Relaxed surfaces of CeSiO4 (I41/amd)

Miller indices refer to the conventional cell with roughly a = 7.0 Å, c = 6.2 Å. A slab's termination, or an adsorbate's site, needn't be the most stable one. Unless it was free, the lattice is the bulk crystal's, which may come from another functional.

A (100) slab with H added as an adsorbate (6 Ce, 1 H, 24 O and 6 Si atoms, net moment 3 μB), relaxed in r2SCAN with the first 24 atoms held:
37
Lattice="6.2335 0 0 0 6.996 0 0 0 25.0772" pbc="T T F"
O 0.388 1.749 6.633
O 5.845 5.247 6.633
O 4.359 0.516 7.683
Si 5.436 1.749 7.736
O 4.359 2.982 7.683
O 1.875 4.014 7.683
Si 0.798 5.247 7.736
O 1.875 6.48 7.683
Ce 2.216 1.749 7.822
Ce 4.017 5.247 7.822
O 0.17 1.749 9.079
O 6.064 5.247 9.079
O 2.813 1.749 10.029
O 3.421 5.247 10.029
O 4.909 0.494 11.289
Ce 0.731 1.749 11.289
Si 3.862 1.749 11.289
O 4.909 3.004 11.289
O 1.324 3.992 11.289
Si 2.372 5.247 11.289
Ce 5.503 5.247 11.289
O 1.324 6.502 11.289
O 2.813 1.749 12.548
O 3.421 5.247 12.548
O 0.3 2.767 13.849
O 0.128 6.176 13.847
Ce 2.531 3.494 14.079
Ce 4.17 6.897 14.238
O 4.523 4.508 14.745
Si 5.427 3.18 14.956
O 4.262 2.056 15.11
Si 0.783 6.046 15.301
O 2.302 6.488 15.362
O 1.085 4.461 15.912
O 5.909 6.792 16.26
O 0.057 3.505 16.381
H 5.941 6.757 17.217

A (100) slab (6 Ce, 24 O and 6 Si atoms), relaxed in HSE06+D4 with the first 24 atoms held:
36
Lattice="6.2335 0 0 0 6.996 0 0 0 25.0772" pbc="T T F"
O 0.388 1.749 6.633
O 5.845 5.247 6.633
O 4.359 0.516 7.683
Si 5.436 1.749 7.736
O 4.359 2.982 7.683
O 1.875 4.014 7.683
Si 0.798 5.247 7.736
O 1.875 6.48 7.683
Ce 2.216 1.749 7.822
Ce 4.017 5.247 7.822
O 0.17 1.749 9.079
O 6.064 5.247 9.079
O 2.813 1.749 10.029
O 3.421 5.247 10.029
O 4.909 0.494 11.289
Ce 0.731 1.749 11.289
Si 3.862 1.749 11.289
O 4.909 3.004 11.289
O 1.324 3.992 11.289
Si 2.372 5.247 11.289
Ce 5.503 5.247 11.289
O 1.324 6.502 11.289
O 2.813 1.749 12.548
O 3.421 5.247 12.548
O 0.176 1.749 13.445
O 6.058 5.247 13.445
Ce 2.211 1.749 14.705
Ce 4.023 5.247 14.705
O 4.353 0.516 14.84
Si 5.428 1.749 14.783
O 4.353 2.982 14.84
O 1.88 4.014 14.84
Si 0.805 5.247 14.783
O 1.88 6.48 14.84
O 0.406 1.749 15.862
O 5.828 5.247 15.862

A (100) slab with H added as an adsorbate (6 Ce, 1 H, 24 O and 6 Si atoms, net moment 1 μB), relaxed in HSE06+D4 with the first 24 atoms held:
37
Lattice="6.2335 0 0 0 6.996 0 0 0 25.0772" pbc="T T F"
O 0.388 1.749 6.633
O 5.845 5.247 6.633
O 4.359 0.516 7.683
Si 5.436 1.749 7.736
O 4.359 2.982 7.683
O 1.875 4.014 7.683
Si 0.798 5.247 7.736
O 1.875 6.48 7.683
Ce 2.216 1.749 7.822
Ce 4.017 5.247 7.822
O 0.17 1.749 9.079
O 6.064 5.247 9.079
O 2.813 1.749 10.029
O 3.421 5.247 10.029
O 4.909 0.494 11.289
Ce 0.731 1.749 11.289
Si 3.862 1.749 11.289
O 4.909 3.004 11.289
O 1.324 3.992 11.289
Si 2.372 5.247 11.289
Ce 5.503 5.247 11.289
O 1.324 6.502 11.289
O 2.813 1.749 12.548
O 3.421 5.247 12.548
O 0.21 1.791 13.488
O 6.062 5.22 13.51
Ce 2.301 1.759 14.707
Ce 3.984 5.25 14.74
Si 0.899 5.294 14.718
O 1.919 6.544 14.692
O 4.389 0.563 14.927
Si 5.498 1.755 14.855
O 1.847 3.999 14.879
O 4.456 2.993 15.007
O 0.481 1.612 15.931
O 6.178 5.519 16.076
H 0.054 6.426 16.398
